Relaxed structures from a DFT study of a Si dangling bond (backed by two Si and one O) near the interface of Hf0.5Zr0.5O2/SiO2 on Si(001)

They can include metastable forms and reference structures, such as a clean host or a free molecule. Learned potentials proposed many of the starting structures, and made any amorphous part.

A periodic cell (H3Hf17O130Si122Zr16, charge -1), relaxed in r2SCAN:
288
Lattice="10.8885 0 0 0 10.8885 0 1.0861 -0.355 38.0228" pbc="T T T"
O 2.852 2.735 0.121
O 8.318 8.116 0.178
Si 4.03 3.861 0.286
Si 9.459 9.275 0.262
Si 1.593 1.736 0.415
Si 2.005 7.057 0.384
Si 4.104 9.393 0.42
Si 7.202 6.976 0.497
Si 7.508 1.804 0.574
Si 9.181 3.583 0.603
Si 0.241 8.156 1.544
Si 2.827 0.058 1.614
Si 8.483 0.025 1.716
Si 5.672 2.788 1.654
Si 3.029 5.468 1.724
Si 5.634 8.2 1.743
Si 0.103 2.769 1.85
Si 8.309 5.391 1.797
Si 4.27 1.385 2.979
Si 9.783 6.802 2.999
Si 1.53 9.539 3.003
Si 1.56 4.162 3.073
Si 4.344 6.81 3.132
Si 7.033 9.579 3.05
Si 9.785 1.301 3.196
Si 6.927 4.111 3.161
Si 5.628 0.034 4.387
Si 2.928 2.745 4.382
Si 8.35 2.713 4.445
Si 0.212 5.496 4.438
Si 2.912 8.195 4.391
Si 8.403 8.174 4.375
Si 5.647 5.474 4.54
Si 0.257 10.845 4.499
Si 1.607 1.381 5.798
Si 6.98 1.37 5.788
Si 4.251 4.089 5.81
Si 9.733 4.101 5.782
Si 7.059 6.845 5.814
Si 1.563 6.85 5.784
Si 9.735 9.506 5.803
Si 4.284 9.55 5.771
Si 8.361 0.006 7.123
Si 0.215 2.739 7.144
Si 5.637 2.738 7.148
Si 2.904 5.479 7.139
Si 5.661 8.199 7.148
Si 2.952 0.025 7.171
Si 8.394 5.46 7.177
Si 0.205 8.164 7.171
Si 4.314 1.39 8.537
Si 9.716 1.371 8.486
Si 1.562 4.125 8.509
Si 6.998 4.093 8.511
Si 4.286 6.816 8.495
Si 1.568 9.533 8.507
Si 7.03 9.555 8.517
Si 9.745 6.818 8.556
Si 11.055 -0.014 9.838
Si 5.696 0.035 9.882
Si 8.356 2.724 9.868
Si 2.955 2.792 9.858
Si 5.637 5.457 9.867
Si 11.1 5.454 9.907
Si 2.945 8.183 9.866
Si 8.366 8.189 9.9
Si 1.554 1.388 11.089
Si 9.688 4.097 11.224
Si 1.585 6.831 11.246
Si 6.979 6.819 11.232
Si 4.351 9.542 11.206
Si 7.032 1.372 11.3
Si 4.313 4.12 11.298
Si 9.712 9.549 11.293
Si 2.963 0.09 12.409
Si 11.088 2.686 12.462
Si 2.947 5.508 12.638
Si 8.351 5.496 12.589
Si 5.678 8.192 12.64
Si 11.095 8.17 12.609
Si 8.337 -0.014 12.718
Si 5.687 2.744 12.673
Si 1.463 4.116 13.783
Si 1.666 9.611 13.759
Si 4.273 1.329 13.931
Si 9.795 1.359 13.948
Si 7.037 4.138 14.037
Si 9.787 6.757 13.967
Si 4.25 6.925 14.056
Si 7.01 9.489 14.161
Si 2.613 2.554 15.053
Si 0.567 0.204 15.175
Si 8.774 3.028 15.221
Si 3.285 8.784 15.23
Si 5.097 10.416 15.24
Si 11.057 5.312 15.325
Si 5.863 5.78 15.31
Si 8.271 7.837 15.439
O 1.582 1.405 15.622
O 9.859 4.126 15.755
O 7.063 6.786 15.776
O 3.097 3.313 16.417
O 8.18 2.226 16.534
H 5.369 -0.036 16.642
O 11.212 10.27 16.586
O 5.128 5.417 16.727
O 2.512 8.678 16.711
O 8.918 8.107 16.949
Si 1.293 9.371 17.544
Si 2.609 3.387 17.949
Si 7.875 2.742 18.028
O 6.497 3.589 17.956
O 10.016 5.925 18.041
O 1.082 3.966 18.092
Si 5.315 4.675 18.133
Si 9.794 7.523 18.185
O 11.23 8.266 18.249
O 2.693 1.91 18.592
O 9.242 3.472 18.56
O 3.834 4.221 18.65
Si 10.521 4.501 18.635
O 1.969 10.264 18.723
O 7.46 1.524 18.988
O 5.916 5.62 19.314
Si 2.073 0.771 19.53
O 9.005 7.774 19.628
O 0.572 1.286 19.913
O 6.654 10.108 20.002
O 10.772 4.757 20.219
Si 7.532 0.575 20.273
O 9.123 0.267 20.472
Si 6.374 5.232 20.815
O 2.936 0.603 20.891
Si 10.392 1.044 21.07
O 7.83 4.601 21.097
Si 9.208 8.027 21.214
Hf 6.001 8.826 21.32
O 5.299 4.179 21.469
O 6.355 6.7 21.533
O 10.389 8.985 21.574
O 7.078 1.241 21.669
O 3.272 5.775 21.706
Zr 9.744 4.496 21.806
O 10.032 2.427 21.915
O 4.148 8.259 21.948
O 7.866 8.608 22.046
O 9.354 6.631 22.094
O 2.861 3.162 22.196
Si 3.905 4.379 22.227
O 1.552 7.69 22.195
O 11.045 0.304 22.365
Si 3.023 7.195 22.418
O 5.413 10.294 22.601
Hf 3.15 1.059 22.79
Zr 0.688 9.244 23.144
O 11.314 4.815 23.174
O 2.583 9.989 23.313
Zr 7.598 6.654 23.351
Hf 6.588 0.874 23.557
O 4.9 1.957 23.603
O 1.604 1.832 23.772
O 3.854 4.602 23.89
O 6.47 5.028 23.856
Hf 10.441 1.567 23.966
O 8.418 1.985 24.033
O 8.868 4.89 23.967
O 3.344 7.205 24.093
O 5.884 7.625 24.099
Hf 1.858 3.841 24.206
Zr 4.443 9.211 24.156
O 11.482 7.846 24.723
Zr 10.44 6.034 24.776
O 8.732 7.475 24.833
O 10.626 10.651 24.787
O 6.26 10.166 24.916
Hf 5.044 5.942 25.025
O 3.723 0.337 25.117
Zr 7.527 3.632 25.06
O 10.994 3.092 25.295
O 1.402 5.484 25.509
O 6.584 1.692 25.576
Zr 4.544 2.222 25.773
O 2.704 3.03 25.952
O 5.596 4.042 25.977
Hf 2.155 7.327 26.061
O 3.714 8.771 26.083
O 6.712 6.285 26.366
O 3.775 6.049 26.566
O 8.632 9.756 26.583
O 9.789 6.003 26.661
Zr 6.83 -0.24 26.799
Hf 8.307 7.59 26.834
Hf 10.535 10.451 26.833
O 1.464 0.795 26.916
O 1.271 9.13 26.929
O 8.002 3.754 26.97
Zr 3.031 10.48 26.964
O 9.937 1.479 27.111
Hf 0.926 2.734 27.195
O 4.721 0.891 27.404
O 6.516 8.805 27.621
Zr 6.497 4.931 27.942
O 1.888 6.876 28.103
O 9.958 7.927 28.109
O 7.291 1.14 28.241
O 10.395 3.93 28.263
O 2.238 3.764 28.39
Hf 8.882 2.514 28.459
O 4.9 3.657 28.491
Zr 3.353 5.474 28.556
O 8.023 6.179 28.61
Hf 9.955 5.867 28.824
O 5.209 6.407 28.921
O 10.606 10.341 28.93
O 2.773 9.706 28.955
Zr 11.708 8.518 29.055
Zr 5.61 1.883 29.265
O 0.902 1.87 29.43
O 7.292 3.47 29.473
Hf 5.773 8.334 29.456
O 5.413 10.472 29.721
O 3.725 1.499 29.955
O 11.07 6.93 30.202
Hf 2.346 2.956 30.278
O 9.248 1.881 30.353
O 2.905 5.09 30.452
O 7.378 8.2 30.454
Hf 3.611 10.361 30.595
Zr 10.879 0.491 30.667
O 9.539 4.68 30.804
O 4.416 8.472 30.971
O 0.896 9.364 30.979
O 5.829 2.521 31.325
Zr 7.91 3.255 31.489
O 1.968 0.863 31.68
O 1.035 3.683 31.721
Si 10.566 4.509 32.03
Si 7.705 8.414 32.021
O 3.482 3.358 32.158
O 7.071 4.967 32.151
Hf 11.158 7.865 32.23
O 2.389 7.216 32.337
O 9.167 7.857 32.286
O 9.873 0.121 32.39
O 7.46 9.966 32.382
Si 4.824 2.6 32.606
Zr 2.505 5.177 32.559
O 7.781 1.712 32.722
O 11.214 5.815 32.711
O 3.21 9.84 32.773
O 6.499 7.614 32.854
Si 8.393 0.255 33.019
O 4.274 1.111 32.983
O 4.729 5.957 33.043
Hf 4.054 7.958 33.036
Si 2.755 0.479 33.074
O 9.75 3.6 33.14
Si 6.376 5.96 33.187
O 5.433 3.33 33.931
O 11.191 8.727 34.013
O 1.927 0.783 34.391
O 2.431 5.223 34.518
O 8.231 0.068 34.638
O 7.188 5.845 34.594
Si 9.976 3.445 34.803
O 3.407 7.639 34.895
O 11.503 2.888 35.135
O 8.781 2.513 35.325
O 9.255 7.475 35.319
O 3.477 2.557 35.4
O 9.635 4.92 35.356
Si 10.748 8.155 35.449
Si 1.951 1.961 35.521
Si 5.104 2.816 35.464
Si 2.439 6.482 35.539
O 6.188 1.587 35.609
Si 8.486 6.069 35.562
Si 7.799 1.254 35.651
O 11.817 6.998 35.817
O 5.432 3.829 36.697
O 10.8 9.243 36.681
O 1.863 1.276 36.984
O 2.871 5.911 36.995
O 8.155 0.799 37.146
O 7.868 6.002 37.058
H 5.836 9.608 37.228
H 10.743 3.642 37.289
O 4.109 7.903 37.958

A periodic cell (H3Hf17O130Si122Zr16, charge -1), relaxed in r2SCAN:
288
Lattice="10.8885 0 0 0 10.8885 0 1.0861 -0.355 38.0228" pbc="T T T"
O 2.85 2.74 0.12
O 8.314 8.123 0.176
Si 4.027 3.867 0.289
Si 9.456 9.28 0.265
Si 1.591 1.743 0.419
Si 2.003 7.063 0.388
Si 4.101 9.399 0.426
Si 7.2 6.982 0.501
Si 7.506 1.811 0.576
Si 9.178 3.59 0.607
Si 0.238 8.163 1.547
Si 2.825 0.065 1.62
Si 8.48 0.031 1.719
Si 5.669 2.795 1.657
Si 3.026 5.474 1.727
Si 5.632 8.207 1.748
Si 8.307 5.398 1.8
Si 0.101 2.777 1.853
Si 4.268 1.393 2.986
Si 9.78 6.809 3.003
Si 1.526 9.545 3.007
Si 1.557 4.169 3.077
Si 4.341 6.816 3.137
Si 7.031 9.586 3.056
Si 9.782 1.308 3.198
Si 6.925 4.118 3.164
Si 5.628 0.043 4.396
Si 8.348 2.721 4.447
Si 2.927 2.754 4.389
Si 0.209 5.502 4.446
Si 2.908 8.201 4.397
Si 8.402 8.181 4.381
Si 0.254 -0.036 4.504
Si 5.645 5.481 4.545
Si 1.604 1.388 5.804
Si 6.981 1.382 5.796
Si 4.25 4.097 5.817
Si 9.729 4.107 5.79
Si 1.56 6.856 5.792
Si 7.055 6.853 5.82
Si 9.732 9.515 5.81
Si 4.281 9.559 5.776
Si 8.361 0.016 7.131
Si 2.903 5.487 7.146
Si 2.95 0.034 7.177
Si 0.211 2.746 7.15
Si 5.639 2.75 7.159
Si 8.391 5.466 7.182
Si 5.658 8.209 7.154
Si 11.089 8.172 7.178
Si 4.313 1.399 8.542
Si 9.714 1.381 8.497
Si 1.56 4.133 8.512
Si 7 4.104 8.525
Si 4.287 6.821 8.502
Si 1.564 9.542 8.513
Si 7.03 9.563 8.521
Si 9.738 6.826 8.559
Si 11.052 -0.012 9.837
Si 5.7 0.048 9.882
Si 8.371 2.749 9.882
Si 2.947 2.796 9.854
Si 5.638 5.472 9.873
Si 11.09 5.456 9.903
Si 2.949 8.196 9.872
Si 8.351 8.186 9.899
Si 1.559 1.379 11.088
Si 1.577 6.837 11.239
Si 4.362 9.551 11.204
Si 7.036 1.39 11.302
Si 4.304 4.13 11.283
Si 9.702 4.12 11.263
Si 6.969 6.828 11.253
Si 9.7 9.549 11.277
Si 2.978 0.1 12.388
Si 11.095 2.7 12.478
Si 2.97 5.544 12.631
Si 8.382 5.493 12.642
Si 5.674 8.217 12.632
Si 11.112 8.21 12.601
Si 8.341 -0.018 12.71
Si 5.676 2.77 12.664
Si 1.589 4.057 13.779
Si 1.684 9.641 13.757
Si 4.286 1.327 13.92
Si 9.794 1.35 13.944
Si 9.712 6.926 13.992
Si 7.009 4.152 14.054
Si 4.257 6.965 14.058
Si 6.988 9.519 14.168
Si 10.455 4.824 14.503
Si 2.664 2.513 15.09
Si 0.569 0.214 15.171
Si 8.668 2.934 15.214
Si 3.288 8.807 15.224
Si 5.088 10.433 15.235
Si 5.848 5.81 15.32
Si 8.213 7.917 15.493
O 1.579 1.415 15.643
O 9.776 4.041 15.822
O 7.061 6.801 15.802
O 3.142 3.293 16.44
O 8.099 2.146 16.544
H 5.372 -0.001 16.629
O 11.207 10.279 16.581
O 5.098 5.463 16.736
O 2.495 8.67 16.7
O 8.883 8.17 16.99
Si 1.295 9.39 17.537
O 6.444 3.589 17.919
O 10.069 5.962 17.91
Si 7.822 2.744 18.015
Si 2.597 3.407 17.953
O 1.067 3.999 18.008
Si 5.287 4.696 18.129
Si 9.796 7.539 18.176
O 11.227 8.29 18.247
O 9.191 3.514 18.488
Si 10.491 4.523 18.539
O 2.671 1.948 18.627
O 3.801 4.268 18.658
O 1.983 10.286 18.706
O 7.424 1.57 19.033
O 5.922 5.617 19.311
Si 2.064 0.781 19.539
O 9.023 7.722 19.632
O 11.443 1.275 19.911
O 6.639 10.119 20.009
O 10.722 4.772 20.133
Si 7.513 0.588 20.288
O 9.106 0.273 20.465
Si 6.374 5.234 20.815
O 2.922 0.602 20.9
Si 10.374 1.045 21.07
O 7.834 4.613 21.101
Si 9.22 8.019 21.213
Hf 6 8.83 21.328
O 5.3 4.179 21.466
O 6.351 6.702 21.53
O 10.399 8.988 21.55
O 7.073 1.241 21.692
O 3.273 5.777 21.703
Zr 9.763 4.508 21.768
O 10.027 2.438 21.904
O 4.145 8.263 21.941
O 7.874 8.602 22.033
O 9.374 6.633 22.106
O 2.864 3.163 22.195
Si 3.907 4.381 22.226
O 1.55 7.69 22.192
O 11.017 0.305 22.368
Si 3.022 7.197 22.414
O 5.409 10.295 22.61
Hf 3.152 1.06 22.799
Zr 0.683 9.246 23.139
O 11.316 4.812 23.152
Zr 7.599 6.646 23.344
O 2.576 9.989 23.313
Hf 6.583 0.872 23.576
O 4.899 1.963 23.614
O 1.598 1.832 23.763
O 3.853 4.607 23.888
O 6.467 5.028 23.855
Hf 10.434 1.572 23.967
O 8.414 1.982 24.039
O 8.868 4.886 23.96
O 3.342 7.209 24.089
O 5.883 7.627 24.09
Hf 1.856 3.842 24.199
Zr 4.438 9.21 24.16
O 11.475 7.85 24.715
O 10.626 -0.231 24.788
Zr 10.434 6.034 24.765
O 8.726 7.473 24.826
O 6.252 10.162 24.928
Hf 5.043 5.946 25.024
O 3.719 0.34 25.115
Zr 7.527 3.635 25.057
O 10.993 3.098 25.291
O 1.399 5.487 25.493
O 6.582 1.693 25.587
Zr 4.542 2.227 25.783
O 2.701 3.033 25.947
O 5.594 4.045 25.974
Hf 2.148 7.328 26.058
O 3.709 8.77 26.084
O 6.708 6.289 26.364
O 3.769 6.051 26.561
O 8.629 9.758 26.582
O 9.791 6.007 26.653
Zr 6.827 -0.24 26.81
Hf 8.306 7.591 26.83
Hf 10.531 10.455 26.833
O 1.462 0.799 26.917
O 1.266 9.133 26.926
O 8.001 3.757 26.968
Zr 3.027 10.48 26.964
O 9.935 1.484 27.11
Hf 0.923 2.737 27.193
O 4.717 0.889 27.406
O 6.516 8.803 27.624
Zr 6.495 4.932 27.94
O 1.88 6.874 28.098
O 9.955 7.929 28.107
O 7.29 1.142 28.247
O 10.394 3.934 28.26
O 2.239 3.764 28.387
Hf 8.881 2.518 28.46
O 4.899 3.654 28.485
Zr 3.349 5.476 28.554
O 8.024 6.181 28.605
Hf 9.955 5.871 28.821
O 5.206 6.407 28.918
O 10.603 10.344 28.93
O 2.77 9.706 28.953
Zr 11.705 8.522 29.055
Zr 5.608 1.885 29.269
O 0.9 1.874 29.429
O 7.29 3.475 29.473
Hf 5.77 8.334 29.459
O 5.41 10.472 29.72
O 3.723 1.502 29.956
O 11.068 6.935 30.201
Hf 2.344 2.959 30.279
O 9.247 1.886 30.353
O 2.902 5.093 30.449
O 7.375 8.199 30.457
Hf 3.607 10.363 30.595
Zr 10.878 0.495 30.669
O 9.538 4.685 30.802
O 4.411 8.473 30.971
O 0.897 9.368 30.978
O 5.827 2.527 31.325
Zr 7.909 3.26 31.49
O 1.966 0.868 31.68
O 1.033 3.687 31.721
Si 10.564 4.514 32.029
Si 7.704 8.418 32.023
O 3.48 3.363 32.158
O 7.069 4.972 32.152
Hf 11.158 7.871 32.232
O 2.388 7.22 32.337
O 9.166 7.861 32.286
O 9.871 0.125 32.389
O 7.459 9.97 32.381
Si 4.822 2.606 32.608
Zr 2.503 5.181 32.561
O 7.779 1.716 32.719
O 11.213 5.82 32.709
O 3.21 9.845 32.773
O 6.497 7.618 32.857
Si 8.39 0.259 33.02
O 4.272 1.117 32.983
O 4.727 5.962 33.044
Hf 4.052 7.962 33.039
Si 2.753 0.484 33.075
O 9.747 3.606 33.139
Si 6.374 5.964 33.19
O 5.431 3.336 33.932
O 11.189 8.732 34.014
O 1.925 0.787 34.392
O 2.429 5.228 34.519
O 8.228 0.074 34.638
O 7.186 5.848 34.596
Si 9.974 3.449 34.804
O 3.404 7.644 34.896
O 11.501 2.891 35.134
O 8.777 2.518 35.321
O 9.252 7.48 35.319
O 3.474 2.562 35.398
O 9.632 4.924 35.357
Si 1.949 1.965 35.523
Si 5.101 2.821 35.466
Si 2.436 6.487 35.542
Si 10.745 8.16 35.452
O 6.185 1.592 35.608
Si 8.484 6.073 35.565
Si 7.796 1.259 35.653
O 11.813 7.002 35.817
O 5.43 3.833 36.699
O 10.799 9.248 36.683
O 1.861 1.281 36.986
O 2.869 5.917 36.997
O 8.153 0.807 37.147
O 7.865 6.008 37.061
H 5.834 9.615 37.234
H 10.74 3.648 37.292
O 4.106 7.909 37.96

A periodic cell (H3Hf17O130Si122Zr16, net moment 1 μB), relaxed in r2SCAN:
288
Lattice="10.8885 0 0 0 10.8885 0 1.0861 -0.355 38.0228" pbc="T T T"
O 2.846 2.741 0.138
O 8.311 8.124 0.194
Si 4.025 3.867 0.283
Si 9.455 9.279 0.259
Si 1.585 1.742 0.412
Si 1.999 7.059 0.378
Si 4.098 9.399 0.419
Si 7.197 6.978 0.495
Si 7.504 1.809 0.567
Si 9.176 3.589 0.602
Si 0.235 8.159 1.541
Si 2.82 0.063 1.612
Si 8.478 0.03 1.713
Si 5.667 2.792 1.651
Si 3.023 5.473 1.722
Si 5.628 8.204 1.741
Si 8.304 5.395 1.798
Si 0.096 2.774 1.851
Si 4.264 1.39 2.976
Si 9.779 6.806 2.999
Si 1.523 9.543 2.999
Si 7.028 9.584 3.047
Si 1.554 4.168 3.071
Si 4.337 6.815 3.13
Si 9.777 1.306 3.194
Si 6.92 4.114 3.159
Si 5.622 0.038 4.385
Si 2.922 2.75 4.379
Si 8.341 2.716 4.443
Si 0.207 5.501 4.443
Si 2.905 8.2 4.388
Si 8.397 8.178 4.372
Si 0.249 -0.04 4.495
Si 5.639 5.478 4.537
Si 1.599 1.384 5.793
Si 6.972 1.374 5.787
Si 4.244 4.093 5.807
Si 9.724 4.102 5.779
Si 7.051 6.848 5.809
Si 1.56 6.858 5.787
Si 9.727 9.51 5.801
Si 4.277 9.554 5.767
Si 8.353 0.008 7.122
Si 0.205 2.74 7.138
Si 5.629 2.742 7.147
Si 2.9 5.483 7.141
Si 5.653 8.202 7.143
Si 2.943 0.03 7.166
Si 8.384 5.461 7.17
Si 11.085 8.172 7.171
Si 4.304 1.393 8.533
Si 9.708 1.373 8.486
Si 1.55 4.128 8.501
Si 6.991 4.095 8.511
Si 4.284 6.82 8.498
Si 9.736 6.818 8.546
Si 1.56 9.543 8.51
Si 7.019 9.557 8.513
Si 11.046 -0.007 9.844
Si 2.94 2.796 9.848
Si 5.685 0.038 9.877
Si 8.344 2.722 9.867
Si 5.635 5.458 9.874
Si 11.088 5.455 9.9
Si 2.941 8.19 9.865
Si 8.357 8.184 9.889
Si 1.547 1.398 11.096
Si 9.678 4.099 11.222
Si 1.576 6.833 11.233
Si 6.978 6.825 11.239
Si 4.344 9.547 11.205
Si 7.019 1.372 11.297
Si 4.297 4.119 11.285
Si 9.696 9.543 11.28
Si 2.955 0.094 12.411
Si 11.056 2.679 12.472
Si 2.952 5.532 12.629
Si 8.329 5.472 12.601
Si 5.671 8.198 12.642
Si 11.103 8.186 12.598
Si 8.32 -0.031 12.705
Si 5.66 2.741 12.662
Si 1.526 4.071 13.767
Si 1.66 9.622 13.767
Si 4.271 1.318 13.935
Si 9.772 1.327 13.945
Si 6.985 4.129 14.044
Si 9.726 6.834 13.958
Si 4.246 6.939 14.062
Si 6.991 9.497 14.169
Si 2.631 2.524 15.086
Si 10.898 5.19 15.113
Si 0.552 0.201 15.188
Si 8.681 2.95 15.197
Si 3.274 8.79 15.239
Si 5.837 5.786 15.33
Si 5.087 10.417 15.256
Si 8.23 7.866 15.475
O 1.56 1.411 15.63
O 9.792 4.078 15.668
O 7.056 6.777 15.785
O 3.099 3.314 16.427
O 8.146 2.185 16.54
O 11.201 10.27 16.592
H 5.361 -0.03 16.655
O 5.088 5.447 16.739
O 2.49 8.669 16.708
O 8.908 8.128 16.958
Si 1.289 9.383 17.559
O 6.477 3.606 17.897
O 10.063 5.939 17.938
Si 7.848 2.754 18.026
Si 2.598 3.395 17.963
O 1.072 3.999 18.039
Si 5.301 4.689 18.14
Si 9.793 7.524 18.188
O 11.226 8.27 18.245
O 9.225 3.508 18.491
O 2.667 1.922 18.6
Si 10.511 4.523 18.615
O 3.819 4.235 18.655
O 1.977 10.278 18.719
O 7.428 1.568 19.014
O 5.923 5.618 19.312
Si 2.067 0.778 19.552
O 9.007 7.732 19.622
O 11.449 1.281 19.917
O 6.637 10.125 19.999
O 10.743 4.787 20.186
Si 7.514 0.591 20.284
O 9.109 0.282 20.445
Si 6.38 5.241 20.823
O 2.933 0.607 20.901
Si 10.372 1.049 21.073
O 7.838 4.605 21.08
Si 9.216 8.028 21.211
Hf 5.999 8.844 21.334
O 5.304 4.188 21.467
O 6.366 6.714 21.524
O 10.41 8.984 21.525
O 7.077 1.247 21.684
O 3.277 5.78 21.7
Zr 9.746 4.506 21.814
O 10.026 2.442 21.9
O 4.147 8.266 21.929
O 7.879 8.624 22.032
O 9.359 6.64 22.096
O 2.871 3.165 22.196
Si 3.91 4.386 22.23
O 1.553 7.691 22.186
O 11.001 0.301 22.37
Si 3.026 7.201 22.411
O 5.402 10.311 22.608
Hf 3.16 1.065 22.811
Zr 0.683 9.243 23.134
O 11.318 4.819 23.162
O 2.571 9.992 23.307
Zr 7.601 6.671 23.357
Hf 6.586 0.882 23.576
O 4.906 1.976 23.616
O 1.595 1.835 23.757
O 6.473 5.045 23.848
O 3.853 4.615 23.889
Hf 10.435 1.569 23.977
O 8.416 1.994 24.033
O 8.871 4.895 23.953
O 3.347 7.217 24.084
O 5.885 7.643 24.085
Hf 1.858 3.845 24.204
Zr 4.435 9.222 24.161
O 11.481 7.85 24.712
Zr 10.44 6.038 24.778
O 8.736 7.483 24.832
O 10.627 10.654 24.79
O 6.253 10.173 24.924
Hf 5.045 5.955 25.022
O 3.717 0.348 25.103
Zr 7.525 3.642 25.058
O 10.995 3.102 25.292
O 1.405 5.49 25.5
O 6.587 1.701 25.585
Zr 4.547 2.233 25.789
O 2.703 3.033 25.946
O 5.596 4.053 25.965
Hf 2.154 7.333 26.059
O 3.712 8.778 26.081
O 6.714 6.291 26.358
O 3.775 6.059 26.56
O 8.628 9.761 26.585
O 9.792 6.007 26.659
Zr 6.824 -0.24 26.811
Hf 8.307 7.598 26.838
Hf 10.531 10.456 26.836
O 1.461 0.802 26.914
O 1.267 9.134 26.925
O 8.002 3.761 26.966
Zr 3.025 10.486 26.963
O 9.934 1.486 27.106
Hf 0.923 2.739 27.197
O 4.72 0.884 27.4
O 6.518 8.801 27.622
Zr 6.497 4.936 27.938
O 1.885 6.879 28.098
O 9.956 7.931 28.109
O 7.291 1.144 28.244
O 10.394 3.936 28.263
O 2.241 3.765 28.386
Hf 8.881 2.519 28.458
O 4.902 3.647 28.469
Zr 3.349 5.478 28.551
O 8.022 6.185 28.605
Hf 9.954 5.872 28.826
O 5.208 6.404 28.918
O 2.77 9.711 28.949
O 10.605 10.346 28.931
Zr 11.707 8.524 29.055
Zr 5.61 1.886 29.267
O 0.9 1.875 29.427
O 7.29 3.477 29.471
Hf 5.773 8.332 29.459
O 5.411 10.47 29.715
O 3.726 1.503 29.955
O 11.07 6.937 30.203
Hf 2.345 2.958 30.278
O 9.247 1.888 30.352
O 2.907 5.093 30.448
O 7.377 8.2 30.457
Hf 3.609 10.363 30.591
Zr 10.878 0.497 30.668
O 9.537 4.688 30.803
O 4.412 8.473 30.97
O 0.899 9.37 30.978
O 5.828 2.528 31.324
Zr 7.909 3.262 31.488
O 1.967 0.872 31.679
O 1.034 3.691 31.718
Si 10.565 4.517 32.029
Si 7.704 8.421 32.023
O 3.48 3.364 32.158
O 7.07 4.972 32.154
Hf 11.157 7.872 32.227
O 2.389 7.223 32.337
O 9.166 7.865 32.291
O 9.872 0.126 32.388
O 7.457 9.973 32.38
Si 4.822 2.607 32.605
Zr 2.505 5.184 32.554
O 7.781 1.72 32.724
O 11.213 5.823 32.711
O 3.211 9.847 32.771
O 6.497 7.62 32.858
Si 8.391 0.261 33.016
O 4.273 1.12 32.988
O 4.727 5.963 33.043
Hf 4.053 7.965 33.035
Si 2.755 0.486 33.072
O 9.75 3.607 33.14
Si 6.374 5.966 33.187
O 5.43 3.337 33.932
O 11.194 8.73 34.015
O 1.928 0.788 34.392
O 2.426 5.226 34.517
O 8.23 0.074 34.637
O 7.185 5.85 34.597
Si 9.975 3.45 34.8
O 3.406 7.643 34.898
O 11.501 2.892 35.141
O 8.781 2.52 35.329
O 9.254 7.48 35.328
O 3.475 2.561 35.41
O 9.634 4.923 35.361
Si 10.748 8.158 35.448
Si 1.948 1.966 35.519
Si 5.101 2.821 35.461
Si 2.437 6.485 35.535
Si 7.797 1.26 35.646
O 6.186 1.595 35.613
Si 8.485 6.072 35.559
O 11.817 7.004 35.828
O 5.428 3.832 36.701
O 10.796 9.247 36.684
O 1.858 1.282 36.986
O 2.871 5.912 36.993
O 8.15 0.804 37.145
O 7.867 6.004 37.06
H 5.833 9.616 37.23
H 10.747 3.655 37.294
O 4.101 7.909 37.965
